Relaxed surfaces of BiScS2 (C2/c)

Miller indices refer to the conventional cell with roughly a = 17.0 Å, b = 3.7 Å, c = 6.4 Å, beta = 97.2°. A slab's termination, or an adsorbate's site, needn't be the most stable one. Unless it was free, the lattice is the bulk crystal's, which may come from another functional.

A (10-1) slab with H added as an adsorbate (12 Bi, 1 H, 24 S and 12 Sc atoms), relaxed in RPBE with the first 28 atoms held:
49
Lattice="7.4838 0 0 0 17.5233 0 0 0 22.6055" pbc="T T F"
S 0.913 5.68 6.068
S 4.655 5.68 6.068
S 0.958 14.442 6.068
S 4.7 14.442 6.068
Sc 2.801 4.255 7.09
Sc 6.543 4.255 7.09
Bi 0.806 8.134 7.103
Bi 4.548 8.134 7.103
Sc 2.812 13.016 7.09
Sc 6.554 13.016 7.09
Bi 1.065 16.895 7.103
Bi 4.807 16.895 7.103
S 0.94 2.524 7.504
S 4.682 2.524 7.504
S 0.931 11.286 7.504
S 4.673 11.286 7.504
S 2.813 4.86 9.503
S 6.555 4.86 9.503
S 2.799 13.622 9.503
S 6.541 13.622 9.503
Sc 0.935 3.176 10.053
Sc 4.677 3.176 10.053
Bi 3.186 7.557 10.053
Bi 6.928 7.557 10.053
Sc 0.935 11.938 10.053
Sc 4.677 11.938 10.053
Bi 2.427 16.318 10.053
Bi 6.169 16.318 10.053
S 2.798 1.486 10.597
S 6.539 1.493 10.62
S 2.813 10.26 10.619
S 6.555 10.253 10.619
S 0.947 3.826 12.612
S 4.648 3.824 12.607
S 0.921 12.61 12.6
S 4.692 12.605 12.62
Sc 2.805 2.081 13.016
Sc 6.545 2.128 13.033
Sc 2.796 10.89 13.033
Sc 6.537 10.851 13.035
Bi 0.935 15.721 13.001
Bi 1.043 7.031 13.126
Bi 4.189 6.976 13.089
Bi 4.904 15.701 13.112
H 2.821 15.449 13.651
S 0.934 0.66 14.027
S 4.703 0.673 14.048
S 4.62 9.437 14.037
S 0.934 9.51 14.118

A (10-1) slab with H added as an adsorbate (12 Bi, 1 H, 24 S and 12 Sc atoms), relaxed in RPBE with the first 28 atoms held:
49
Lattice="7.4838 0 0 0 17.5233 0 0 0 22.6055" pbc="T T F"
S 0.913 5.68 6.068
S 4.655 5.68 6.068
S 0.958 14.442 6.068
S 4.7 14.442 6.068
Sc 2.801 4.255 7.09
Sc 6.543 4.255 7.09
Bi 0.806 8.134 7.103
Bi 4.548 8.134 7.103
Sc 2.812 13.016 7.09
Sc 6.554 13.016 7.09
Bi 1.065 16.895 7.103
Bi 4.807 16.895 7.103
S 0.94 2.524 7.504
S 4.682 2.524 7.504
S 0.931 11.286 7.504
S 4.673 11.286 7.504
S 2.813 4.86 9.503
S 6.555 4.86 9.503
S 2.799 13.622 9.503
S 6.541 13.622 9.503
Sc 0.935 3.176 10.053
Sc 4.677 3.176 10.053
Bi 3.186 7.557 10.053
Bi 6.928 7.557 10.053
Sc 0.935 11.938 10.053
Sc 4.677 11.938 10.053
Bi 2.427 16.318 10.053
Bi 6.169 16.318 10.053
S 2.801 1.502 10.64
S 6.545 1.509 10.678
S 2.813 10.27 10.677
S 6.545 10.269 10.69
S 0.977 3.866 12.646
S 4.669 3.894 12.615
S 0.922 12.6 12.642
S 4.674 12.712 12.615
Sc 2.877 11.005 13.04
Sc 2.857 2.103 13.056
Sc 6.543 2.141 13.077
Bi 1.107 6.611 13.091
Bi 4.255 6.882 13.086
Sc 6.436 10.982 13.053
Bi 1.426 15.809 13.141
Bi 4.567 15.889 13.176
S 0.916 9.435 14.033
S 0.985 0.75 14.082
S 4.609 9.506 14.079
S 4.707 0.826 14.226
H 0.926 9.348 15.382

A (10-1) slab (12 Bi, 24 S and 12 Sc atoms), relaxed in RPBE with the first 28 atoms held:
48
Lattice="7.4838 0 0 0 17.5233 0 0 0 22.6055" pbc="T T F"
S 0.913 5.68 6.068
S 4.655 5.68 6.068
S 0.958 14.442 6.068
S 4.7 14.442 6.068
Sc 2.801 4.255 7.09
Sc 6.543 4.255 7.09
Bi 0.806 8.134 7.103
Bi 4.548 8.134 7.103
Sc 2.812 13.016 7.09
Sc 6.554 13.016 7.09
Bi 1.065 16.895 7.103
Bi 4.807 16.895 7.103
S 0.94 2.524 7.504
S 4.682 2.524 7.504
S 0.931 11.286 7.504
S 4.673 11.286 7.504
S 2.813 4.86 9.503
S 6.555 4.86 9.503
S 2.799 13.622 9.503
S 6.541 13.622 9.503
Sc 0.935 3.176 10.053
Sc 4.677 3.176 10.053
Bi 3.186 7.557 10.053
Bi 6.928 7.557 10.053
Sc 0.935 11.938 10.053
Sc 4.677 11.938 10.053
Bi 2.427 16.318 10.053
Bi 6.169 16.318 10.053
S 2.798 1.49 10.601
S 6.544 1.488 10.617
S 2.815 10.25 10.595
S 6.553 10.249 10.61
S 0.938 3.825 12.616
S 4.675 3.824 12.595
S 0.941 12.581 12.596
S 4.677 12.58 12.619
Sc 2.815 2.101 13.02
Sc 6.559 2.095 13.031
Sc 2.798 10.857 13.016
Sc 6.541 10.85 13.027
Bi 1.042 7.008 13.104
Bi 4.197 6.958 13.075
Bi 1.419 15.727 13.074
Bi 4.575 15.778 13.11
S 0.986 0.653 14.031
S 4.63 9.41 14.024
S 4.684 0.721 14.11
S 0.931 9.474 14.105

A (10-1) slab with OH added as an adsorbate (12 Bi, 1 H, 1 O, 24 S and 12 Sc atoms), relaxed in RPBE with the first 28 atoms held:
50
Lattice="7.4838 0 0 0 17.5233 0 0 0 22.6055" pbc="T T F"
S 0.913 5.68 6.068
S 4.655 5.68 6.068
S 0.958 14.442 6.068
S 4.7 14.442 6.068
Sc 2.801 4.255 7.09
Sc 6.543 4.255 7.09
Bi 0.806 8.134 7.103
Bi 4.548 8.134 7.103
Sc 2.812 13.016 7.09
Sc 6.554 13.016 7.09
Bi 1.065 16.895 7.103
Bi 4.807 16.895 7.103
S 0.94 2.524 7.504
S 4.682 2.524 7.504
S 0.931 11.286 7.504
S 4.673 11.286 7.504
S 2.813 4.86 9.503
S 6.555 4.86 9.503
S 2.799 13.622 9.503
S 6.541 13.622 9.503
Sc 0.935 3.176 10.053
Sc 4.677 3.176 10.053
Bi 3.186 7.557 10.053
Bi 6.928 7.557 10.053
Sc 0.935 11.938 10.053
Sc 4.677 11.938 10.053
Bi 2.427 16.318 10.053
Bi 6.169 16.318 10.053
S 2.801 1.486 10.593
S 6.543 1.477 10.581
S 6.561 10.246 10.6
S 2.833 10.26 10.707
S 0.88 12.664 12.531
S 4.736 12.672 12.545
S 0.915 3.774 12.61
S 4.701 3.782 12.594
Sc 6.555 2.035 13.015
Sc 2.817 2.087 13.02
Bi 0.515 7.05 13.031
Bi 4.829 7.075 13.037
Sc 6.546 10.919 13.007
Bi 1.397 15.656 13.028
Bi 4.58 15.686 13.053
Sc 2.795 11.147 13.485
S 0.992 0.598 14
S 0.83 9.406 14.047
S 4.674 0.655 14.064
S 4.728 9.436 14.053
O 2.772 11.864 15.236
H 2.813 11.601 16.163

A (10-1) slab with OH added as an adsorbate (12 Bi, 1 H, 1 O, 24 S and 12 Sc atoms), relaxed in RPBE with the first 28 atoms held:
50
Lattice="7.4838 0 0 0 17.5233 0 0 0 22.6055" pbc="T T F"
S 0.913 5.68 6.068
S 4.655 5.68 6.068
S 0.958 14.442 6.068
S 4.7 14.442 6.068
Sc 2.801 4.255 7.09
Sc 6.543 4.255 7.09
Bi 0.806 8.134 7.103
Bi 4.548 8.134 7.103
Sc 2.812 13.016 7.09
Sc 6.554 13.016 7.09
Bi 1.065 16.895 7.103
Bi 4.807 16.895 7.103
S 0.94 2.524 7.504
S 4.682 2.524 7.504
S 0.931 11.286 7.504
S 4.673 11.286 7.504
S 2.813 4.86 9.503
S 6.555 4.86 9.503
S 2.799 13.622 9.503
S 6.541 13.622 9.503
Sc 0.935 3.176 10.053
Sc 4.677 3.176 10.053
Bi 3.186 7.557 10.053
Bi 6.928 7.557 10.053
Sc 0.935 11.938 10.053
Sc 4.677 11.938 10.053
Bi 2.427 16.318 10.053
Bi 6.169 16.318 10.053
S 2.792 1.482 10.583
S 6.53 1.495 10.605
S 2.811 10.263 10.629
S 6.554 10.252 10.617
S 0.919 3.804 12.616
S 4.609 3.81 12.608
S 0.9 12.615 12.598
S 4.69 12.604 12.614
Sc 2.769 2.053 13.007
Sc 6.5 2.115 13.022
Sc 6.531 10.844 13.033
Sc 2.79 10.904 13.041
Bi 0.757 15.678 12.982
Bi 1.042 7.023 13.128
Bi 4.187 6.971 13.083
Bi 4.777 15.657 13.061
S 0.865 0.629 13.997
S 4.656 0.643 14.02
S 4.61 9.437 14.031
S 0.931 9.507 14.11
O 2.571 15.257 14.312
H 2.557 15.974 14.977

A (111) slab with H added as an adsorbate (6 Bi, 1 H, 12 S and 6 Sc atoms), relaxed in RPBE with the first 14 atoms held:
25
Lattice="7.5052 0 0 -0.0117 8.7621 0 0 0 22.598" pbc="T T F"
S 2.82 4.779 6.034
S 6.614 4.767 6.003
Sc 0.964 3.32 7.004
Sc 4.713 3.33 6.985
Bi 6.85 7.232 7.059
Bi 2.571 7.219 7.162
S 2.834 1.605 7.523
S 6.596 1.601 7.508
S 4.718 4.033 9.343
S 0.95 4.026 9.369
Bi 4.835 6.814 9.832
Sc 2.835 2.377 10.049
Sc 6.588 2.377 10.049
Bi 0.824 6.703 10.266
S 0.948 0.681 10.633
S 4.712 0.69 10.639
S 2.818 3.06 12.573
S 6.562 3.066 12.556
Sc 0.939 1.373 13.036
Sc 4.693 1.357 13.05
Bi 2.234 6.238 13.179
Bi 6.676 6.325 13.942
S 2.764 8.688 14.053
S 6.584 0.163 14.345
H 7.008 5.948 15.709

A (111) slab with H added as an adsorbate (6 Bi, 1 H, 12 S and 6 Sc atoms), relaxed in RPBE with the first 14 atoms held:
25
Lattice="7.5052 0 0 -0.0117 8.7621 0 0 0 22.598" pbc="T T F"
S 2.82 4.779 6.034
S 6.614 4.767 6.003
Sc 0.964 3.32 7.004
Sc 4.713 3.33 6.985
Bi 6.85 7.232 7.059
Bi 2.571 7.219 7.162
S 2.834 1.605 7.523
S 6.596 1.601 7.508
S 4.718 4.033 9.343
S 0.95 4.026 9.369
Bi 4.835 6.814 9.832
Sc 2.835 2.377 10.049
Sc 6.588 2.377 10.049
Bi 0.824 6.703 10.266
S 0.964 0.684 10.654
S 4.723 0.691 10.659
H 3.424 6.616 12.417
S 2.887 3.081 12.537
S 6.63 3.079 12.59
Sc 1.002 1.401 13.047
Sc 4.765 1.391 13.061
Bi 7.33 6.276 13.328
S 6.676 8.726 14.107
Bi 2.858 6.491 14.165
S 2.884 0.318 14.489

A (111) slab with OH added as an adsorbate (6 Bi, 1 H, 1 O, 12 S and 6 Sc atoms), relaxed in RPBE with the first 14 atoms held:
26
Lattice="7.5052 0 0 -0.0117 8.7621 0 0 0 22.598" pbc="T T F"
S 2.82 4.779 6.034
S 6.614 4.767 6.003
Sc 0.964 3.32 7.004
Sc 4.713 3.33 6.985
Bi 6.85 7.232 7.059
Bi 2.571 7.219 7.162
S 2.834 1.605 7.523
S 6.596 1.601 7.508
S 4.718 4.033 9.343
S 0.95 4.026 9.369
Bi 4.835 6.814 9.832
Sc 2.835 2.377 10.049
Sc 6.588 2.377 10.049
Bi 0.824 6.703 10.266
S 4.713 0.683 10.559
S 0.945 0.683 10.707
S 2.911 3.085 12.5
S 6.492 3.088 12.508
Bi 3.104 6.233 12.843
Bi 6.249 6.219 12.927
Sc 4.701 1.312 12.977
Sc 0.949 1.568 13.436
S 2.876 8.565 13.955
S 6.493 8.573 13.983
O 0.956 2.246 15.195
H 0.963 2.028 16.135

A (111) slab (6 Bi, 12 S and 6 Sc atoms), relaxed in RPBE with the first 14 atoms held:
24
Lattice="7.5052 0 0 -0.0117 8.7621 0 0 0 22.598" pbc="T T F"
S 2.82 4.779 6.034
S 6.614 4.767 6.003
Sc 0.964 3.32 7.004
Sc 4.713 3.33 6.985
Bi 6.85 7.232 7.059
Bi 2.571 7.219 7.162
S 2.834 1.605 7.523
S 6.596 1.601 7.508
S 4.718 4.033 9.343
S 0.95 4.026 9.369
Bi 4.835 6.814 9.832
Sc 2.835 2.377 10.049
Sc 6.588 2.377 10.049
Bi 0.824 6.703 10.266
S 0.949 0.68 10.627
S 4.714 0.7 10.597
S 2.829 3.06 12.565
S 6.571 3.063 12.579
Bi 3.045 6.221 12.891
Sc 0.948 1.316 13.02
Sc 4.697 1.327 13.005
Bi 6.271 6.2 12.997
S 2.825 8.657 13.997
S 6.539 8.662 14.018

A (111) slab with OH added as an adsorbate (6 Bi, 1 H, 1 O, 12 S and 6 Sc atoms), relaxed in RPBE with the first 14 atoms held:
26
Lattice="7.5052 0 0 -0.0117 8.7621 0 0 0 22.598" pbc="T T F"
S 2.82 4.779 6.034
S 6.614 4.767 6.003
Sc 0.964 3.32 7.004
Sc 4.713 3.33 6.985
Bi 6.85 7.232 7.059
Bi 2.571 7.219 7.162
S 2.834 1.605 7.523
S 6.596 1.601 7.508
S 4.718 4.033 9.343
S 0.95 4.026 9.369
Bi 4.835 6.814 9.832
Sc 2.835 2.377 10.049
Sc 6.588 2.377 10.049
Bi 0.824 6.703 10.266
S 0.952 0.665 10.589
S 4.72 0.687 10.678
S 2.753 3.109 12.488
S 6.666 3.114 12.498
Sc 0.957 1.353 12.992
Bi 2.484 6.24 13.089
Bi 6.849 6.233 13.192
Sc 4.707 1.625 13.466
S 2.75 8.642 14.034
S 6.642 8.66 14.071
O 4.693 2.378 15.2
H 4.71 2.109 16.127

A (111) slab with OH added as an adsorbate (6 Bi, 1 H, 1 O, 12 S and 6 Sc atoms), relaxed in RPBE with the first 14 atoms held:
26
Lattice="7.5052 0 0 -0.0117 8.7621 0 0 0 22.598" pbc="T T F"
S 2.82 4.779 6.034
S 6.614 4.767 6.003
Sc 0.964 3.32 7.004
Sc 4.713 3.33 6.985
Bi 6.85 7.232 7.059
Bi 2.571 7.219 7.162
S 2.834 1.605 7.523
S 6.596 1.601 7.508
S 4.718 4.033 9.343
S 0.95 4.026 9.369
Bi 4.835 6.814 9.832
Sc 2.835 2.377 10.049
Sc 6.588 2.377 10.049
Bi 0.824 6.703 10.266
S 0.96 0.685 10.65
S 4.717 0.696 10.664
H 3.29 5.284 11.921
O 3.226 6.265 11.996
S 2.851 3.047 12.594
S 6.596 3.088 12.576
Sc 0.928 1.375 13.038
Sc 4.756 1.378 13.055
Bi 7.04 6.334 13.34
Bi 2.56 6.387 14.128
S 6.62 0.046 14.225
S 2.815 0.173 14.362

A (111) slab with OH added as an adsorbate (6 Bi, 1 H, 1 O, 12 S and 6 Sc atoms), relaxed in RPBE with the first 14 atoms held:
26
Lattice="7.5052 0 0 -0.0117 8.7621 0 0 0 22.598" pbc="T T F"
S 2.82 4.779 6.034
S 6.614 4.767 6.003
Sc 0.964 3.32 7.004
Sc 4.713 3.33 6.985
Bi 6.85 7.232 7.059
Bi 2.571 7.219 7.162
S 2.834 1.605 7.523
S 6.596 1.601 7.508
S 4.718 4.033 9.343
S 0.95 4.026 9.369
Bi 4.835 6.814 9.832
Sc 2.835 2.377 10.049
Sc 6.588 2.377 10.049
Bi 0.824 6.703 10.266
S 0.956 0.707 10.653
S 4.715 0.722 10.679
S 3.039 6.985 12.349
S 2.838 3.083 12.545
S 6.634 2.886 12.726
Sc 1.074 1.162 13.105
Bi 6.749 5.786 13.1
Sc 4.744 1.151 13.151
Bi 2.196 5.249 13.976
S 6.679 8.523 14.053
O 2.913 0.755 14.218
H 2.913 8.607 14.566
